Relaxed surfaces of Nd2Ru2O7 (Fd-3m)

Miller indices refer to the conventional cell with roughly a = 10.4 Å. A slab's termination, or an adsorbate's site, needn't be the most stable one. Unless it was free, the lattice is the bulk crystal's, which may come from another functional.

A (111) slab (16 Nd, 56 O and 16 Ru atoms), relaxed in r2SCAN with the first 36 atoms held:
88
Lattice="7.3399 0 0 0 12.7161 0 0 0 26.02" pbc="T T F"
O 2.154 0.881 11.288
O 5.178 0.876 11.295
O 0 4.627 11.299
O 1.508 7.234 11.295
O 5.824 7.239 11.288
O 3.67 10.985 11.299
Nd 0.017 2.124 11.777
Ru 3.682 2.124 11.777
Ru 1.835 5.311 11.767
Ru 5.505 5.296 11.787
Ru 0.012 8.483 11.777
Nd 3.686 8.483 11.777
Ru 1.835 11.654 11.787
Ru 5.505 11.669 11.767
O 2.154 3.368 12.266
O 5.178 3.373 12.26
O 3.67 5.98 12.255
O 1.508 9.731 12.26
O 5.824 9.726 12.266
O 0 12.338 12.255
O 3.67 1.742 13.754
O 1.516 5.488 13.765
O 5.831 5.493 13.758
O 0 8.1 13.754
O 5.186 11.846 13.765
O 2.162 11.851 13.758
O 0 2.125 14.025
O 3.67 8.483 14.025
Ru 3.657 0.006 14.774
Nd 7.323 0.006 14.774
Nd 1.835 3.195 14.761
Nd 5.505 3.176 14.788
Nd 3.653 6.364 14.774
Ru 7.327 6.364 14.774
Nd 1.835 9.534 14.788
Nd 5.505 9.553 14.761
O 3.672 0.008 7.94
O 2.18 3.379 7.908
O 5.155 3.377 7.917
O 3.668 5.963 7.92
O 0.002 6.366 7.94
O 1.485 9.735 7.917
O 5.849 9.737 7.908
O 7.338 12.321 7.92
Ru 3.663 4.239 8.729
Ru 7.333 10.597 8.729
Nd 1.871 1.036 8.787
Nd 5.468 1.041 8.777
Nd 7.329 4.29 8.777
Nd 1.798 7.399 8.777
Nd 5.541 7.394 8.787
Nd 3.659 10.648 8.777
O 7.338 2.127 9.525
O 3.668 8.485 9.525
O 3.67 2.506 9.882
O 2.157 5.107 9.869
O 5.196 5.122 9.863
O 0 8.864 9.882
O 1.526 11.48 9.863
O 5.827 11.465 9.869
O 2.139 0.877 15.72
O 5.182 0.882 15.749
O 3.671 4.245 15.69
O 7.329 4.62 15.719
O 1.512 7.24 15.749
O 5.809 7.235 15.72
O 0.001 10.603 15.69
O 3.659 10.978 15.719
O 0.005 0.349 17.298
O 1.543 3.027 17.279
O 5.789 3.023 17.305
O 3.675 6.707 17.298
O 2.119 9.381 17.305
O 5.213 9.385 17.279
Ru 1.908 1.034 17.643
Ru 0.01 4.342 17.648
Ru 5.578 7.392 17.643
Ru 3.68 10.7 17.648
Ru 5.439 1.025 17.663
Ru 1.769 7.383 17.663
Nd 3.681 4.245 17.873
Nd 0.012 10.603 17.873
O 3.658 1.683 18.145
O 5.857 5.507 18.139
O 7.328 8.041 18.145
O 2.187 11.865 18.139
O 1.452 5.529 18.169
O 5.121 11.887 18.169

A (110) slab (16 Nd, 56 O and 16 Ru atoms, net moment 4 μB), relaxed in r2SCAN:
88
Lattice="7.3399 0 0 0 10.3839 0 0 0 30.8529" pbc="T T F"
O 2.202 9.184 7.867
O 5.206 9.225 7.9
Nd 7.303 0.229 8.168
Ru 3.661 10.314 8.274
O 5.144 1.361 8.493
O 2.218 1.286 8.551
O 3.679 6.51 9.751
O 0.016 9.191 9.8
Nd 5.501 7.77 9.95
O -0.001 1.688 9.968
Ru 1.912 2.466 10.045
O 3.664 3.235 10.024
O 0.007 6.179 9.995
Nd 1.855 7.765 9.957
Ru 5.429 2.463 10.055
O 3.683 9.545 10.1
O 1.516 3.877 11.41
O 5.815 3.901 11.366
O 5.229 1.229 11.512
O 2.136 1.262 11.526
Nd 3.655 5.149 11.552
Ru 7.329 5.248 11.687
Ru 3.677 0.005 11.822
Nd 0.02 10.281 11.829
O 1.548 6.475 12.102
O 5.78 6.459 12.109
O 2.145 9.046 12.087
O 5.22 9.053 12.096
O 3.674 3.927 13.515
O 7.331 4.391 13.548
O 3.658 0.8 13.624
O 0.003 1.295 13.594
Nd 1.805 2.671 13.61
Nd 5.528 2.655 13.63
O 3.675 6.976 13.597
Ru 1.844 7.767 13.608
Ru 5.505 7.767 13.591
O 0.004 8.578 13.626
O 1.512 6.495 15.113
O 5.82 6.502 15.132
O 2.162 9.093 15.118
O 5.191 9.1 15.124
Ru 3.659 0.007 15.438
Ru 0.011 5.198 15.415
Nd 3.685 5.235 15.364
Nd 7.325 0.043 15.489
O 2.158 1.303 15.74
O 5.19 1.31 15.721
O 1.508 3.901 15.734
O 5.819 3.908 15.729
Ru 1.826 2.575 17.245
O 3.666 3.386 17.227
O 0.012 5.992 17.229
Nd 5.481 7.847 17.222
Nd 1.865 7.862 17.243
O 7.335 1.784 17.256
Ru 5.505 2.575 17.262
O 3.667 6.487 17.259
O 7.336 9.119 17.338
O 3.679 9.583 17.305
O 5.23 1.267 18.744
O 2.122 1.283 18.751
O 1.525 3.854 18.766
O 5.79 3.861 18.757
Nd 3.65 5.089 19.024
Ru 7.333 5.197 19.031
Ru 3.681 0.056 19.166
O 5.78 6.421 19.34
O 1.534 6.454 19.326
Nd 0.015 10.341 19.3
O 2.154 9.069 19.443
O 5.194 9.093 19.487
O 7.327 4.353 20.753
Ru 1.758 7.658 20.808
Ru 5.581 7.655 20.798
O 0.006 8.427 20.829
O 3.663 0.987 20.858
Nd 1.815 2.573 20.896
Nd 5.508 2.578 20.903
O 3.671 6.88 20.885
O 7.33 1.318 21.102
O 3.654 3.999 21.053
O 1.452 6.478 22.302
O 5.866 6.552 22.36
Ru 0.009 5.122 22.579
Nd 3.706 5.421 22.685
O 1.468 3.993 22.986
O 5.804 4.033 22.953

A (210) slab (24 Nd, 84 O and 24 Ru atoms, net moment 0.6 μB), relaxed in r2SCAN with the first 50 atoms held:
132
Lattice="10.3802 0 0 5.1901 11.6088 0 0 0 29.2374" pbc="T T F"
O 11.678 7.755 11.989
O 9.083 7.129 12.192
O 3.442 1.745 12.402
O 6.488 1.745 12.402
O 9.533 1.745 12.402
O 3.893 7.969 12.613
O 6.488 7.342 12.816
Ru 0.009 -0.001 12.991
Nd 5.178 0.009 12.972
Nd 2.607 5.803 12.993
Ru 7.776 5.812 12.975
O 9.083 4.268 13.16
O 11.678 3.646 13.353
O 6.026 9.871 13.563
O 9.083 9.871 13.563
O 12.14 9.871 13.563
O 6.488 4.487 13.773
O 3.893 3.865 13.966
Nd 7.797 2.331 14.133
Ru 5.199 8.134 14.136
Ru 2.586 2.322 14.151
Nd 10.368 8.125 14.154
O 1.298 0.791 14.311
O 9.083 0.164 14.514
O 4.343 6.389 14.724
O 8.632 6.389 14.724
O 11.678 6.389 14.724
O 3.893 1.005 14.934
O 6.488 0.378 15.137
Ru 5.199 4.644 15.312
Nd 10.368 4.653 15.294
Nd 7.797 10.447 15.314
Ru 12.966 10.456 15.296
O 14.273 8.912 15.481
O 6.488 8.291 15.674
O 1.759 2.906 15.884
O 6.026 2.906 15.884
O 9.083 2.906 15.884
O 11.678 9.131 16.094
O 9.083 8.509 16.287
Ru 5.199 1.169 16.457
Nd 10.368 1.16 16.475
Ru 7.776 6.966 16.473
Nd 12.987 6.975 16.454
O 6.488 5.435 16.632
O 3.893 4.808 16.835
O 6.488 11.033 17.045
O 9.533 11.033 17.045
O 13.822 11.033 17.045
O 9.083 5.649 17.255
O 4.647 2.685 7.014
O 11.836 3.803 7.659
O 8.37 3.897 7.914
O 9.065 10.087 8.149
Nd 10.283 2.538 8.413
Nd 8.257 7.844 8.427
Ru 5.172 2.225 8.517
O 3.741 6.636 8.625
O 11.673 9.441 8.584
O 6.69 6.021 8.719
Ru 12.882 8.063 8.722
O 9.122 0.535 8.83
O 5.826 0.538 8.949
O 1.707 0.676 9.03
O 11.534 6.843 9.166
Nd 2.413 4.74 9.31
Ru 7.781 4.63 9.469
O 9.138 6.025 9.504
Ru 10.297 10.369 9.468
O 6.371 3.139 9.717
Nd 5.315 10.666 9.668
O 3.832 2.543 9.843
O 6.667 8.711 9.767
O 13.957 8.824 10.09
O 9.548 8.635 10.206
O 9.02 3.295 10.366
Nd 5.273 6.887 10.43
Nd 7.749 1.066 10.528
O 1.27 2.765 10.535
Ru 2.55 1.184 10.608
Ru 10.411 6.896 10.756
O 9.059 11.207 10.799
O 11.683 10.582 11.068
O 3.879 5.25 11.177
O 6.95 5.222 11.269
O 11.221 5.219 11.292
O 6.533 11.426 11.523
O 14.293 10.863 11.655
Ru 10.374 3.465 11.841
Nd 7.767 9.25 11.796
Nd 5.143 3.519 11.887
Ru 13.009 9.307 11.852
O 11.717 5.045 17.459
Nd 5.16 9.25 17.463
Ru 2.617 3.447 17.58
Nd 7.74 3.536 17.606
Ru 10.367 9.332 17.592
O 3.859 1.872 17.774
O 6.51 1.359 17.926
O 6.866 7.582 18.124
O 11.21 7.584 18.166
O 3.836 7.574 18.32
O 1.286 2.135 18.388
O 9.025 1.659 18.579
Ru 10.387 5.893 18.715
Ru 7.914 0.005 18.8
O 11.799 10.038 18.88
Nd 5.206 5.816 19.007
Nd 2.361 0.021 19.075
O 9.544 4.144 19.225
O 9.004 9.47 19.276
O 3.671 3.882 19.364
Nd 5.245 2.144 19.703
O 6.644 4.057 19.653
O 5.93 9.728 19.703
Ru 7.678 8.074 19.805
Ru 10.271 2.395 19.963
O 9.097 6.782 19.95
Nd 12.778 7.86 19.989
O 0.377 0.575 20.416
O 6.924 0.603 20.429
Ru 14.732 10.674 20.429
O 11.396 6.014 20.471
O 4.047 0.447 20.62
Ru 2.446 4.681 20.666
O 6.666 6.765 20.714
O 11.654 3.278 20.831
O 3.693 6.14 20.755
Nd 10.772 10.511 20.83
Nd 8.265 4.859 20.979
O 9.029 2.703 21.308
O 13.325 9.7 21.253

A (211) slab (24 Nd, 84 O and 24 Ru atoms, net moment 4.6 μB), relaxed in r2SCAN with the first 50 atoms held:
132
Lattice="7.3399 0 0 0 17.9811 0 0 0 28.2361" pbc="T T F"
Ru 0.012 2.998 11.999
Nd 3.686 2.998 11.999
O 0 9.741 11.999
Ru 3.657 11.989 11.999
Nd 7.323 11.989 11.999
O 0 14.237 11.999
O 3.67 5.517 12.382
O 3.67 10.013 12.382
O 1.508 4.014 12.87
O 5.824 4.008 12.874
O 1.516 17.494 12.874
O 5.831 17.5 12.87
Nd 1.835 15 13.049
Ru 1.835 5.985 13.066
Ru 5.505 6.006 13.051
Nd 5.505 14.973 13.068
O 2.154 7.983 13.242
O 5.178 7.977 13.247
O 2.162 12.472 13.247
O 5.186 12.478 13.242
O 0 1.979 13.735
O 0 6.474 13.735
Nd 3.653 0.002 14.118
Ru 7.327 0.002 14.118
O 3.67 2.25 14.118
Nd 0.017 8.993 14.118
Ru 3.682 8.993 14.118
O 3.67 15.736 14.118
O 0 11.512 14.502
O 0 16.007 14.502
O 2.162 5.514 14.989
O 5.186 5.507 14.994
O 2.154 10.002 14.994
O 5.178 10.009 14.989
Nd 1.835 2.986 15.187
Nd 5.505 3.013 15.168
Ru 1.835 12 15.171
Ru 5.505 11.98 15.185
O 1.516 0.492 15.362
O 5.831 0.485 15.366
O 1.508 13.971 15.366
O 5.824 13.977 15.362
O 3.67 7.973 15.854
O 3.67 12.468 15.854
O 0 3.749 16.237
Ru 3.657 5.997 16.237
Nd 7.323 5.997 16.237
O 0 8.244 16.237
Ru 0.012 14.987 16.237
Nd 3.686 14.987 16.237
O 7.337 2.125 7.579
Nd 7.339 0.033 8.056
O 5.879 10.436 8.166
Ru 7.311 9.379 8.319
O 3.659 11.916 8.348
O 1.493 10.319 8.388
O 3.663 16.152 8.42
O 5.756 5.381 8.746
O 1.525 5.409 8.762
Nd 5.654 3.004 8.946
O 1.94 0.578 9.049
Nd 1.662 2.987 8.975
Ru 5.401 12.143 8.956
Ru 1.957 12.15 8.993
O 5.399 0.567 9.057
O 2.092 14.055 9.096
O 5.206 14.052 9.093
O 7.336 7.941 9.5
O 7.336 12.517 9.585
O 3.656 3.606 9.743
Ru 7.337 5.9 9.829
O 3.681 8.21 9.81
Ru 3.671 15.09 9.823
Nd 3.69 5.987 9.862
Nd 7.316 14.911 9.883
O 7.324 3.964 10.272
O 0.002 17.353 10.313
O 5.16 11.449 10.762
O 2.152 11.48 10.796
O 2.186 16.032 10.79
O 5.172 16.02 10.785
Ru 1.836 0.009 10.925
Ru 5.503 0.001 10.927
Nd 1.9 8.896 10.982
Nd 5.427 8.916 11.011
O 5.848 2.019 11.15
O 5.854 6.468 11.145
O 1.513 2.014 11.169
O 1.504 6.476 11.158
O 3.67 0.545 11.581
O 3.662 13.935 11.623
O 3.674 4.04 16.628
O 3.676 17.483 16.587
O 1.532 11.505 17.079
O 5.808 11.51 17.088
O 1.49 15.997 17.102
O 5.85 16.014 17.091
Ru 1.811 0.001 17.27
Ru 5.531 0.023 17.257
O 2.117 2.008 17.448
O 5.218 1.998 17.444
O 2.142 6.479 17.402
O 5.176 6.521 17.413
Nd 1.801 9.058 17.414
Nd 5.554 9.055 17.44
O 0 0.503 17.816
O 7.326 13.992 17.95
Nd 3.665 12.05 18.265
Nd 7.332 2.942 18.384
Ru 3.644 3.003 18.365
Ru 7.332 11.977 18.43
O 3.672 14.302 18.493
O 7.327 5.463 18.574
O 3.676 9.747 18.714
O 0.002 10.104 18.651
O 2.087 4.006 19.102
O 5.207 4.021 19.07
Ru 1.881 5.899 19.219
Ru 5.444 5.907 19.224
O 2.147 17.403 19.209
O 5.198 17.445 19.177
Nd 1.62 14.975 19.369
Nd 5.709 15.012 19.365
Ru 3.65 0.418 19.473
O 1.508 12.482 19.481
O 5.831 12.483 19.491
O 1.71 7.826 19.586
O 5.624 7.801 19.623
O 3.656 6.132 20.025
O 3.634 2.061 20.134
Nd 3.645 8.374 20.484
O 7.334 15.29 20.732

A (211) slab (24 Nd, 84 O and 24 Ru atoms, net moment 7.2 μB), relaxed in r2SCAN with the first 50 atoms held:
132
Lattice="7.3399 0 0 0 17.9811 0 0 0 28.2361" pbc="T T F"
Ru 0.012 2.998 11.999
Nd 3.686 2.998 11.999
O 0 9.741 11.999
Ru 3.657 11.989 11.999
Nd 7.323 11.989 11.999
O 0 14.237 11.999
O 3.67 5.517 12.382
O 3.67 10.013 12.382
O 1.508 4.014 12.87
O 5.824 4.008 12.874
O 1.516 17.494 12.874
O 5.831 17.5 12.87
Nd 1.835 15 13.049
Ru 1.835 5.985 13.066
Ru 5.505 6.006 13.051
Nd 5.505 14.973 13.068
O 2.154 7.983 13.242
O 5.178 7.977 13.247
O 2.162 12.472 13.247
O 5.186 12.478 13.242
O 0 1.979 13.735
O 0 6.474 13.735
Nd 3.653 0.002 14.118
Ru 7.327 0.002 14.118
O 3.67 2.25 14.118
Nd 0.017 8.993 14.118
Ru 3.682 8.993 14.118
O 3.67 15.736 14.118
O 0 11.512 14.502
O 0 16.007 14.502
O 2.162 5.514 14.989
O 5.186 5.507 14.994
O 2.154 10.002 14.994
O 5.178 10.009 14.989
Nd 1.835 2.986 15.187
Nd 5.505 3.013 15.168
Ru 1.835 12 15.171
Ru 5.505 11.98 15.185
O 1.516 0.492 15.362
O 5.831 0.485 15.366
O 1.508 13.971 15.366
O 5.824 13.977 15.362
O 3.67 7.973 15.854
O 3.67 12.468 15.854
O 0 3.749 16.237
Ru 3.657 5.997 16.237
Nd 7.323 5.997 16.237
O 0 8.244 16.237
Ru 0.012 14.987 16.237
Nd 3.686 14.987 16.237
O 6.036 10.981 7.475
O 7.327 2.156 7.591
Nd 7.332 0.053 8.048
Ru 6.892 9.638 8.36
O 3.713 16.068 8.391
O 3.634 11.752 8.476
O 5.802 5.439 8.723
O 1.47 5.46 8.724
O 1.227 10.206 8.838
O 1.935 0.598 9.031
Nd 1.656 3.004 8.982
Nd 5.663 3.004 8.981
Ru 5.459 12.031 8.95
Ru 1.941 12.076 9.029
O 5.397 0.592 9.056
O 5.224 13.914 9.137
O 2.132 14 9.088
O 7.235 7.925 9.403
O 0.035 12.541 9.573
O 3.657 3.647 9.732
Ru 7.303 6.008 9.785
O 3.692 8.221 9.773
Ru 3.674 15.029 9.81
Nd 3.649 6.012 9.889
Nd 0.012 14.903 9.874
O 7.331 4.021 10.279
O 0.004 17.36 10.294
O 2.156 11.473 10.844
O 5.187 11.454 10.784
O 2.165 16.018 10.759
O 5.192 15.997 10.757
Ru 1.837 0.004 10.913
Nd 1.842 8.924 10.86
Ru 5.506 17.967 10.924
Nd 5.413 8.922 11.031
O 1.473 6.485 11.129
O 5.832 6.456 11.142
O 1.512 2.02 11.16
O 5.843 2.02 11.154
O 3.669 0.535 11.572
O 3.658 13.931 11.63
O 3.673 4.028 16.631
O 3.667 17.489 16.6
O 1.531 11.512 17.079
O 5.804 11.514 17.087
O 1.49 16 17.104
O 5.844 16.001 17.092
Ru 5.552 0.011 17.239
Ru 1.801 0.001 17.278
O 2.143 6.481 17.399
O 5.174 6.521 17.413
Nd 1.796 9.068 17.417
Nd 5.552 9.06 17.438
O 2.12 2 17.451
O 5.22 1.985 17.47
O 0.019 0.503 17.823
O 7.315 14.002 17.95
Nd 3.667 12.057 18.269
Nd 7.324 2.936 18.387
Ru 3.649 3.002 18.373
Ru 7.323 11.986 18.432
O 3.669 14.307 18.498
O 7.33 5.471 18.573
O 7.338 10.111 18.65
O 3.675 9.752 18.713
O 2.083 4.005 19.098
O 5.216 4.027 19.071
O 5.127 17.494 19.148
Ru 1.882 5.901 19.213
Ru 5.447 5.911 19.223
O 2.117 17.402 19.222
Nd 1.607 14.967 19.374
Nd 5.688 15.075 19.358
O 1.502 12.486 19.482
O 5.83 12.491 19.491
Ru 3.582 0.431 19.62
O 1.712 7.83 19.582
O 5.624 7.807 19.62
O 3.656 6.135 20.019
O 3.634 2.105 20.173
Nd 3.644 8.377 20.482
O 7.317 15.306 20.728

A (110) slab (32 Nd, 112 O and 32 Ru atoms), relaxed in r2SCAN:
176
Lattice="7.3399 0 0 0 20.7679 0 0 0 30.2328" pbc="T T F"
O 3.674 16.965 7.583
O 0.001 19.586 7.617
O 0.003 16.691 7.852
Nd 1.848 18.278 7.948
O 3.678 19.953 7.883
Nd 5.502 18.272 7.952
O 0.007 12.258 8.303
Ru 1.835 12.778 8.382
Ru 5.517 12.761 8.377
O 3.678 13.279 8.398
O 5.106 10.908 8.576
O 2.235 10.964 8.68
O 1.45 14.542 8.932
O 5.864 14.556 8.959
O 2.186 1.227 9.317
O 5.172 1.229 9.316
Nd 3.671 15.572 9.332
O 1.512 4.098 9.396
O 5.873 4.076 9.369
Nd 0.009 0.059 9.47
Ru 3.68 0.068 9.547
Nd 7.319 10.03 9.541
Ru 7.337 15.743 9.477
Ru 3.68 10.105 9.65
Nd 3.622 5.519 9.705
Ru 7.337 5.135 9.918
O 1.571 16.939 9.954
O 5.768 16.921 9.967
O 2.155 19.506 9.969
O 5.193 19.507 9.978
O 1.432 6.496 10.112
O 5.173 8.995 10.147
O 5.891 6.442 10.182
O 2.149 9.021 10.163
O 7.334 11.529 11.199
Nd 1.896 2.583 11.253
Nd 5.456 2.588 11.255
O 3.674 4.067 11.336
O 3.676 11.185 11.317
O 3.662 14.268 11.312
O 0.012 14.724 11.327
O 0.006 1.368 11.386
O 3.674 17.42 11.45
Ru 5.509 18.232 11.446
O 0.006 19.06 11.409
O 3.676 0.895 11.473
Nd 1.802 13.005 11.536
Nd 5.544 13.027 11.53
Ru 1.843 18.23 11.456
O 0.005 4.321 11.623
O 3.664 6.938 11.564
Ru 5.519 7.747 11.579
Ru 1.815 7.769 11.582
O 7.326 8.594 11.557
O 1.506 16.9 12.915
O 5.83 16.905 12.926
O 2.171 9.089 13.035
O 5.176 9.088 13.043
O 2.157 19.533 12.955
O 5.2 19.527 12.969
O 1.485 6.472 13.082
O 5.823 6.468 13.11
Nd 3.682 15.664 13.134
Nd 7.326 0.078 13.242
Ru 3.66 10.381 13.236
Ru 0.011 15.594 13.204
Ru 3.664 0.078 13.311
Nd 7.322 10.383 13.254
Nd 3.679 5.118 13.382
Ru 0.007 5.187 13.425
O 2.147 11.704 13.52
O 5.196 11.702 13.509
O 1.506 14.296 13.533
O 5.824 14.307 13.526
O 2.167 1.347 13.64
O 5.189 1.348 13.625
O 1.516 3.892 13.692
O 5.809 3.904 13.682
O 3.666 13.801 15.022
O 0.005 16.406 15.008
Nd 5.506 18.206 15.046
Ru 1.84 2.607 15.149
O 7.334 9.14 15.128
O 3.664 9.628 15.117
O 7.337 12.181 15.059
Ru 1.83 12.995 15.072
Ru 5.499 12.991 15.084
O 3.676 16.872 15.052
Nd 1.848 18.21 15.055
O 0.005 19.524 15.105
O 3.675 20.012 15.116
O 0.002 1.797 15.174
Ru 5.509 2.611 15.161
O 3.673 3.417 15.21
O 7.333 6.022 15.225
O 3.663 6.488 15.181
Nd 1.833 7.822 15.186
Nd 5.491 7.827 15.177
O 5.823 14.276 16.541
O 2.15 11.732 16.608
O 5.172 11.731 16.593
O 1.53 14.287 16.55
O 2.143 1.318 16.724
O 5.192 1.32 16.713
O 1.515 3.923 16.707
O 5.833 3.912 16.699
Ru 7.332 15.571 16.808
Ru 3.675 10.462 16.921
Nd 3.66 15.502 16.851
Nd 0.017 -0.001 16.979
Ru 7.328 5.21 17.029
Nd 0.013 10.462 16.99
Ru 3.679 20.765 16.997
Nd 3.657 5.28 17.098
O 1.516 16.852 17.122
O 5.854 16.857 17.15
O 2.163 19.472 17.189
O 5.168 19.473 17.198
O 1.51 6.521 17.307
O 5.833 6.516 17.317
O 2.139 9.143 17.264
O 5.182 9.149 17.277
O 7.334 14.705 18.61
Nd 1.795 2.643 18.703
Nd 5.537 2.621 18.697
O 3.675 17.322 18.669
Ru 1.82 18.131 18.654
Ru 5.524 18.153 18.651
O 0.013 18.978 18.675
O 3.665 7.036 18.783
Ru 1.831 7.848 18.786
Ru 5.496 7.845 18.776
O 7.334 8.676 18.824
O 3.663 11.279 18.76
O 7.333 11.752 18.847
O 3.663 0.801 18.915
O 3.677 3.884 18.921
O 7.328 4.34 18.906
O 3.666 14.451 18.897
O 0.005 1.145 19.033
Nd 1.883 12.972 18.978
Nd 5.443 12.967 18.979
O 1.448 16.826 20.051
O 5.907 16.879 20.119
O 2.166 19.378 20.086
O 5.19 19.403 20.072
O 1.571 6.537 20.266
O 5.768 6.555 20.279
O 2.146 9.123 20.255
O 5.184 9.122 20.264
Ru 0.002 15.519 20.315
Nd 3.716 15.903 20.528
Ru 3.66 20.488 20.582
Ru 3.659 10.452 20.686
Nd 0.021 20.414 20.692
Ru 0.002 5.358 20.755
Nd 7.33 10.442 20.762
O 5.828 14.482 20.837
Nd 3.668 5.188 20.901
O 2.168 11.613 20.917
O 5.153 11.611 20.916
O 1.467 14.46 20.864
O 1.475 4.171 21.273
O 5.889 4.158 21.299
O 5.105 0.581 21.551
O 2.234 0.523 21.656
O 3.662 2.895 21.835
O 7.333 1.874 21.93
Ru 1.823 2.377 21.856
Ru 5.505 2.394 21.852
Nd 1.838 7.887 22.281
Nd 5.491 7.893 22.285
O 3.661 9.569 22.349
O 7.336 6.306 22.38
O 3.666 6.581 22.65
O 7.339 9.202 22.615
